Relaxed structures: Pnma CaSnO3(100) on F-43m AlSb(110)

2 cells of CaSnO3(100) on 3 of AlSb(110), with [010] along [1-1-2]; the film is strained by −3.1% and −4.2% in the plane and +2.8% along its normal. The learned potential PET-MAD placed the film on the substrate, for up to three pairs of terminations. DFT then relaxed up to 6 Å on each side of the interface, with the rest of the substrate held and the rest of the film rigid, and the same atoms of each slab alone.

The interface (33 Al, 28 Ca, 84 O, 33 Sb and 28 Sn atoms), relaxed in r2SCAN+rVV10:
206
Lattice="4.3594 6.1652 0 -8.7189 6.1652 0 0 0 57.6" pbc="T T F"
Sb -2.184 1.735 7.211
Sb -6.543 7.9 7.211
Sb -2.184 7.9 7.211
Al -0.007 0.486 8.021
Al -4.366 6.652 8.021
Al -0.007 6.652 8.021
Al -2.177 3.056 9.539
Al -6.537 9.221 9.539
Al -2.177 9.221 9.539
Sb -4.357 4.606 9.677
Sb 0.002 4.606 9.677
Sb -4.357 10.772 9.677
Al -0.001 0.021 11.837
Sb -2.178 1.57 11.792
Al -4.36 6.186 11.837
Al -0.001 6.186 11.837
Sb -6.538 7.736 11.792
Sb -2.178 7.736 11.792
Al -2.18 3.083 13.994
Al 2.18 3.083 13.994
Sb -4.359 4.624 13.994
Sb 0 4.624 13.994
Al -2.18 9.248 13.994
Sb -4.359 10.789 13.994
Al 0 0 16.174
Sb -2.18 1.541 16.174
Al -4.359 6.165 16.174
Al 0 6.165 16.174
Sb -6.539 7.707 16.174
Sb -2.18 7.707 16.174
Al -2.18 3.083 18.353
Al 2.18 3.083 18.353
Sb -4.359 4.624 18.353
Sb 0 4.624 18.353
Al -2.18 9.248 18.353
Sb -4.359 10.789 18.353
Al 0 0 20.533
Sb -2.18 1.541 20.533
Al -4.359 6.165 20.533
Al 0 6.165 20.533
Sb -6.539 7.707 20.533
Sb -2.18 7.707 20.533
Al -2.18 3.083 22.713
Al 2.18 3.083 22.713
Sb -4.359 4.624 22.713
Sb 0 4.624 22.713
Al -2.18 9.248 22.713
Sb -4.359 10.789 22.713
Al -4.4 6.222 24.81
Sb -6.618 7.654 24.833
Sb -2.118 1.6 24.925
Al 0.071 6.204 24.892
Sb -2.173 7.674 24.894
Al -4.407 12.249 24.956
Sb -4.466 4.567 26.846
Al -2.12 3.411 26.916
Sb 0.17 4.741 27.115
Al -6.642 9.017 27.086
Al -2.273 9.214 27.068
Sb -4.512 10.621 27.12
Sb -1.804 1.833 28.953
Al -4.383 5.955 29.023
Al 0.298 6.608 29.083
Sb -2.206 7.538 29.138
Sb -6.707 7.339 29.172
Al -4.271 11.491 29.631
O -4.28 5.215 30.598
O 2.937 5.459 30.614
O -1.868 2.881 30.813
O 0.388 6.279 30.824
O -3.645 10.236 30.812
Ca 0.152 4.101 31.498
Ca -4.289 7.208 31.776
O -0.309 8.999 31.811
Sn -3.181 4.095 31.911
Sn -1.092 7.208 31.9
Sn -7.727 7.183 32.132
Sn -5.268 10.358 32.075
O -1.64 5.3 32.235
Ca 2.054 7.159 32.214
O -6.016 8.513 32.246
Ca -1.975 10.376 32.338
O 1.803 4.83 33.11
O -2.62 7.912 33.115
O 0.135 2.534 33.2
O -4.265 5.424 33.209
O -2.593 3.218 33.729
O 0.024 6.942 33.702
O -6.865 6.372 33.824
O -4.222 10.151 33.775
Ca -2.152 5.739 34.5
O 2.79 6.893 34.537
Ca -6.531 8.849 34.553
O -1.569 9.978 34.645
Sn -1.019 2.637 34.887
Sn -5.311 5.701 34.947
Sn 1.182 5.717 34.889
Sn -3.146 8.801 34.926
O -0.392 4.52 35.197
O -4.734 7.622 35.161
Ca 0.177 8.701 35.25
Ca -4.164 11.852 35.327
O 0.577 2.001 36.068
O 2.307 4.437 36.062
O -3.735 5.121 36.096
O -2.047 7.494 36.059
O -2.058 2.883 36.657
O -6.418 5.965 36.657
O 0.603 6.645 36.658
O -3.757 9.728 36.658
Ca 0.188 4.117 37.445
Ca -4.171 7.199 37.445
O 3.976 6.062 37.564
O -0.384 9.145 37.564
Sn -3.16 4.171 37.825
Sn -7.519 7.254 37.825
Sn -0.979 7.253 37.826
Sn -5.339 10.336 37.826
O -1.574 5.361 38.085
O -5.934 8.444 38.085
Ca 2.212 7.308 38.201
Ca -2.147 10.39 38.201
O 0.097 2.378 38.989
O 1.796 4.778 38.99
O -4.263 5.461 38.989
O -2.564 7.861 38.99
O -2.563 3.238 39.579
O -6.923 6.32 39.579
O 0.1 7 39.578
O -4.259 10.083 39.578
Ca -2.148 5.766 40.366
Ca -6.507 8.849 40.366
O 2.785 6.903 40.482
O -1.574 9.985 40.482
Sn -0.979 2.629 40.743
Sn -5.338 5.712 40.743
Sn 1.201 5.712 40.744
Sn -3.158 8.794 40.744
O -0.384 4.521 41.004
O -4.744 7.604 41.004
Ca 0.189 8.74 41.122
Ca -4.171 11.822 41.122
O 0.604 2.022 41.91
O 2.304 4.421 41.91
O -3.755 5.105 41.91
O -2.056 7.504 41.91
O -2.058 2.883 42.497
O -6.418 5.965 42.497
O 0.603 6.645 42.498
O -3.757 9.728 42.498
Ca 0.188 4.117 43.284
Ca -4.171 7.199 43.284
O 3.976 6.062 43.403
O -0.384 9.145 43.403
Sn -3.16 4.171 43.664
Sn -7.519 7.254 43.664
Sn -0.979 7.253 43.665
Sn -5.339 10.336 43.665
O -1.574 5.361 43.924
O -5.934 8.444 43.924
Ca 2.212 7.308 44.04
Ca -2.147 10.39 44.04
O 0.097 2.378 44.828
O 1.796 4.778 44.829
O -4.263 5.461 44.828
O -2.564 7.861 44.829
O -2.542 3.226 45.392
O -6.902 6.309 45.392
O 0.118 6.985 45.392
O -4.242 10.068 45.392
Ca -2.129 5.753 46.187
Ca -6.489 8.836 46.187
O 2.779 6.906 46.341
O -1.58 9.989 46.341
Sn -0.976 2.632 46.595
Sn -5.335 5.715 46.595
Sn 1.198 5.706 46.596
Sn -3.161 8.789 46.596
O -0.362 4.504 46.91
O -4.721 7.587 46.91
Ca 0.221 8.715 46.881
Ca -4.139 11.797 46.881
O 0.607 1.879 47.649
O -3.753 4.962 47.649
O 2.434 4.464 47.651
O -1.925 7.547 47.651
O -2.102 2.885 48.317
O -6.461 5.967 48.317
O 0.585 6.683 48.319
O -3.774 9.765 48.319
Ca 0.184 4.12 49.3
Ca -4.176 7.203 49.3
Sn -3.182 4.218 49.472
Sn -7.542 7.301 49.472
Sn -1.031 7.26 49.473
Sn -5.391 10.343 49.473
O -1.56 5.352 49.878
O -5.92 8.435 49.878
Ca 2.236 7.292 50.012
Ca -2.123 10.375 50.012
O 0.336 8.637 50.164
O -4.024 11.719 50.164
O -0.177 2.186 50.394
O 1.885 5.101 50.396
O -4.536 5.269 50.394
O -2.474 8.184 50.396

The strained slab of Pnma CaSnO3(100) alone (28 Ca, 84 O and 28 Sn atoms), relaxed in r2SCAN+rVV10:
140
Lattice="4.3594 6.1652 0 -8.7189 6.1652 0 0 0 33.6" pbc="T T F"
O -1.811 3.046 7.152
O -6.17 6.129 7.152
O 0.496 6.309 7.152
O -3.863 9.392 7.152
O -2.286 5.83 7.413
O -6.646 8.912 7.413
Ca 0.135 4.118 7.514
Ca -4.225 7.2 7.514
O 3.943 6.049 7.66
O -0.417 9.132 7.659
Sn -3.158 4.095 8.075
Sn -7.518 7.178 8.075
Sn -0.942 7.23 8.075
Sn -5.301 10.313 8.075
Ca 2.197 7.284 8.25
Ca -2.162 10.366 8.25
O 0.12 2.346 9.219
O 1.801 4.722 9.219
O -4.24 5.428 9.219
O -2.559 7.805 9.219
O -2.584 3.354 9.895
O -6.943 6.437 9.895
O -0.052 6.935 9.895
O -4.411 10.018 9.895
Ca -2.2 5.768 10.646
O 2.747 6.894 10.635
Ca -6.559 8.851 10.646
O -1.612 9.977 10.635
Sn -0.999 2.6 10.946
Sn -5.358 5.683 10.946
Sn 1.188 5.692 10.946
Sn -3.172 8.775 10.946
O -0.395 4.493 11.196
O -4.755 7.575 11.196
Ca 0.156 8.726 11.363
Ca -4.203 11.809 11.363
O 0.569 2.009 12.148
O 2.268 4.411 12.149
O -3.791 5.092 12.148
O -2.092 7.494 12.149
O -2.075 2.858 12.713
O -6.435 5.941 12.713
O 0.586 6.621 12.714
O -3.774 9.703 12.714
Ca 0.171 4.092 13.501
Ca -4.188 7.175 13.501
O 3.959 6.037 13.62
O -0.4 9.12 13.62
Sn -3.176 4.146 13.881
Sn -7.536 7.229 13.881
Sn -0.996 7.229 13.882
Sn -5.355 10.311 13.882
O -1.591 5.337 14.141
O -5.951 8.419 14.141
Ca 2.196 7.283 14.257
Ca -2.164 10.366 14.257
O 0.08 2.354 15.045
O 1.779 4.754 15.045
O -4.279 5.436 15.045
O -2.58 7.836 15.045
O -2.58 3.213 15.635
O -6.939 6.296 15.635
O 0.084 6.976 15.633
O -4.276 10.059 15.633
Ca -2.164 5.742 16.421
Ca -6.524 8.824 16.421
O 2.769 6.878 16.538
O -1.591 9.961 16.538
Sn -0.996 2.604 16.799
Sn -5.355 5.687 16.799
Sn 1.184 5.687 16.8
Sn -3.175 8.769 16.8
O -0.401 4.497 17.06
O -4.76 7.579 17.06
Ca 0.172 8.715 17.177
Ca -4.188 11.798 17.177
O 0.587 1.998 17.966
O 2.287 4.397 17.966
O -3.772 5.08 17.966
O -2.072 7.479 17.966
O -2.075 2.858 18.552
O -6.435 5.941 18.552
O 0.586 6.621 18.553
O -3.774 9.703 18.553
Ca 0.171 4.092 19.34
Ca -4.188 7.175 19.34
O 3.959 6.037 19.459
O -0.4 9.12 19.459
Sn -3.176 4.146 19.72
Sn -7.536 7.229 19.72
Sn -0.996 7.229 19.721
Sn -5.355 10.311 19.721
O -1.591 5.337 19.98
O -5.951 8.419 19.98
Ca 2.196 7.283 20.096
Ca -2.164 10.366 20.096
O 0.08 2.354 20.884
O 1.779 4.754 20.885
O -4.279 5.436 20.884
O -2.58 7.836 20.885
O -2.559 3.201 21.447
O -6.919 6.284 21.447
O 0.101 6.96 21.448
O -4.259 10.043 21.448
Ca -2.146 5.729 22.243
Ca -6.506 8.811 22.243
O 2.762 6.881 22.396
O -1.597 9.964 22.396
Sn -0.993 2.608 22.651
Sn -5.352 5.691 22.651
Sn 1.181 5.682 22.652
Sn -3.178 8.764 22.652
Ca 0.204 8.69 22.937
Ca -4.156 11.773 22.937
O -0.379 4.479 22.966
O -4.738 7.562 22.966
O 0.59 1.854 23.705
O 2.417 4.44 23.706
O -3.769 4.937 23.705
O -1.942 7.522 23.706
O -2.119 2.86 24.373
O -6.478 5.943 24.373
O 0.569 6.658 24.374
O -3.791 9.741 24.374
Ca 0.167 4.095 25.356
Ca -4.192 7.178 25.356
Sn -3.199 4.194 25.528
Sn -1.048 7.235 25.529
Sn -7.559 7.276 25.528
Sn -5.408 10.318 25.529
O -1.577 5.328 25.934
O -5.936 8.41 25.934
Ca 2.22 7.268 26.067
Ca -2.14 10.35 26.067
O 0.319 8.612 26.22
O -4.04 11.695 26.22
O -0.193 2.162 26.449
O -4.553 5.244 26.449
O 1.869 5.077 26.451
O -2.491 8.159 26.451
